Relaxed structures: I41/amd YSi2(103) on P63/mmc GaSe(0001)

1 cell of YSi2(103) on 3 of GaSe(0001), with [010] along [11-20]; the film is strained by +3.8% and −4.9% in the plane and +1.4% along its normal. The learned potential PET-MAD placed the film on the substrate, for up to three pairs of terminations. DFT then relaxed up to 6 Å on each side of the interface, with the rest of the substrate held and the rest of the film rigid, and the same atoms of each slab alone.

The interface (18 Ga, 18 Se, 16 Si and 8 Y atoms), relaxed in r2SCAN+rVV10:
60
Lattice="3.7575 0 0 -1.8787 9.7623 0 0 0 48" pbc="T T F"
Se -0.001 2.173 6.602
Se 1.878 5.427 6.602
Se -0.001 8.681 6.602
Ga 1.877 1.087 7.765
Ga -0.002 4.341 7.765
Ga 1.877 7.596 7.765
Ga 1.88 1.085 10.206
Ga 0.001 4.339 10.206
Ga 1.88 7.593 10.206
Se 0 2.169 11.368
Se 1.879 5.423 11.368
Se 0 8.678 11.368
Se 1.879 1.085 14.627
Se 0 4.339 14.627
Se 1.879 7.593 14.627
Ga 0 2.169 15.787
Ga 1.879 5.423 15.787
Ga 0 8.678 15.787
Ga 0 2.169 18.22
Ga 1.879 5.423 18.22
Ga 0 8.678 18.22
Se 1.879 1.085 19.379
Se 0 4.339 19.379
Se 1.879 7.593 19.379
Se 0 2.169 22.639
Se 1.879 5.423 22.639
Se 0 8.678 22.639
Ga 1.879 1.092 23.815
Ga 0 4.329 23.791
Ga 1.879 7.604 23.778
Ga -0.001 4.35 26.222
Ga 1.877 7.673 26.185
Ga 1.877 1.085 26.273
Se 1.878 5.484 27.305
Se -0.002 8.684 27.406
Se -0.003 2.187 27.463
Si 1.863 4.447 30.147
Si 1.863 8.567 30.641
Y -0.016 2.264 30.76
Si -0.017 9.738 31.304
Y -0.009 6.38 31.564
Si 1.866 3.929 32.373
Si 1.854 1.641 33.025
Si 1.858 5.805 33.832
Y 1.856 9.201 33.804
Y -0.026 3.553 34.635
Si -0.021 7.005 34.562
Si 1.848 1.272 35.356
Si -0.031 8.78 36.135
Y 1.846 6.46 36.839
Si 1.848 3.088 36.882
Si -0.03 4.235 37.632
Y -0.032 0.884 37.661
Si -0.032 8.349 38.409
Si -0.035 6.029 39.163
Y 1.845 3.699 39.967
Si 1.847 0.318 40.087
Y 1.846 7.802 40.618
Si -0.032 1.454 40.837
Si -0.033 5.628 41.432

The strained slab of I41/amd YSi2(103) alone (16 Si and 8 Y atoms), relaxed in r2SCAN+rVV10:
24
Lattice="3.7575 0 0 -1.8787 9.7623 0 0 0 25.6" pbc="T T F"
Si 1.867 4.421 7.151
Si 1.868 8.611 7.688
Y -0.012 2.245 7.939
Si -0.011 9.737 8.417
Y -0.003 6.393 8.593
Si 1.872 3.981 9.397
Si 1.859 1.675 10.11
Si 1.866 5.829 10.879
Y 1.865 9.216 10.877
Si -0.013 7.016 11.629
Y -0.02 3.584 11.691
Si 1.858 1.297 12.423
Si -0.021 8.805 13.202
Si 1.858 3.113 13.948
Y 1.856 6.485 13.906
Y -0.022 0.909 14.727
Si -0.02 4.259 14.698
Si -0.023 8.373 15.476
Si -0.025 6.054 16.229
Y 1.854 3.723 17.033
Si 1.856 0.342 17.153
Y 1.855 7.826 17.684
Si -0.022 1.478 17.903
Si -0.023 5.653 18.499
